Relaxed structures: R-3c AlF3(10-11) on P63/mmc LiNbO2(0001)

2 cells of AlF3(10-11) on 6 of LiNbO2(0001), with [01-1-1] along [01-10]; the film is strained by +4.6% and −0.9% in the plane and +0.2% along its normal. The learned potential PET-MAD placed the film on the substrate, for up to three pairs of terminations. DFT then relaxed up to 6 Å on each side of the interface, with the rest of the substrate held and the rest of the film rigid, and the same atoms of each slab alone.

The strained slab of R-3c AlF3(10-11) alone (20 Al and 60 F atoms), relaxed in r2SCAN+rVV10:
80
Lattice="-4.3442 -2.5081 0 4.3442 -7.5244 0 0 0 34.56" pbc="T T F"
F 0.888 -4.613 6.986
F -3.571 -2.677 7.11
F 0.312 -7.844 8.233
Al 1.023 -9.369 8.503
Al 1.25 -4.755 8.55
F 2.126 -6.103 9.112
F -2.348 -3.457 9.134
F -2.165 -5.997 9.261
F 2.384 -8.609 9.394
F -0.104 -4.63 9.616
F -0.017 -9.705 9.906
Al -1.798 -4.577 10.353
Al 2.636 -7.208 10.463
F 0.936 -7.194 11.077
F 0.904 -2.18 11.083
F 2.943 -5.726 11.443
F -1.364 -3.236 11.446
F -1.128 -5.742 11.623
F -1.164 -0.73 11.804
Al -0.312 -7.18 12.395
Al -0.305 -2.182 12.426
F 0.505 -8.66 13.064
F 0.52 -3.653 13.066
F 0.787 -6.163 13.407
F -3.557 -3.655 13.407
F -1.532 -7.175 13.744
F -1.532 -2.158 13.744
Al 1.111 -4.714 14.389
Al -3.233 -2.206 14.389
F 3.754 -7.269 15.03
F -0.59 -4.761 15.03
F 1.417 -8.279 15.372
F 1.417 -3.262 15.372
F 1.716 -5.785 15.718
F -2.628 -3.277 15.718
Al 2.52 -7.289 16.359
Al -1.825 -4.781 16.359
F -1.013 -6.279 17.007
F -1.013 -1.262 17.007
F 3.609 -6.292 17.354
F -0.735 -3.784 17.354
F 1.289 -7.304 17.691
F 1.289 -2.287 17.691
Al -0.411 -7.351 18.337
Al -0.411 -2.335 18.337
F 2.232 -4.89 18.977
F -2.113 -2.382 18.977
F -0.105 -5.9 19.319
F -0.105 -0.883 19.319
F 0.194 -8.422 19.666
F 0.194 -3.406 19.666
Al 0.997 -4.91 20.307
Al -3.347 -2.402 20.307
F 1.809 -6.408 20.955
F -2.536 -3.9 20.955
F 2.086 -3.913 21.302
F -2.258 -1.405 21.302
F 4.111 -7.433 21.639
F -0.233 -4.924 21.639
Al 2.411 -7.474 22.275
Al -1.912 -4.933 22.298
F 0.689 -7.529 22.881
F 0.76 -2.429 22.975
F 2.667 -6.002 23.284
F -1.462 -3.522 23.323
F -1.345 -6.057 23.616
F -1.379 -0.995 23.632
Al -0.51 -7.533 24.207
Al -0.434 -2.379 24.341
F 0.184 -9.016 24.867
F 0.456 -3.853 25.047
F 0.564 -6.438 25.132
F 0.621 -1.319 25.256
F 2.719 -4.997 25.703
F -1.622 -2.605 25.658
Al 1.046 -5.096 26.085
Al -3.229 -2.181 26.272
F 1.569 -8.137 26.73
F 0.428 -4.981 27.581
F -3.911 -2.883 27.596
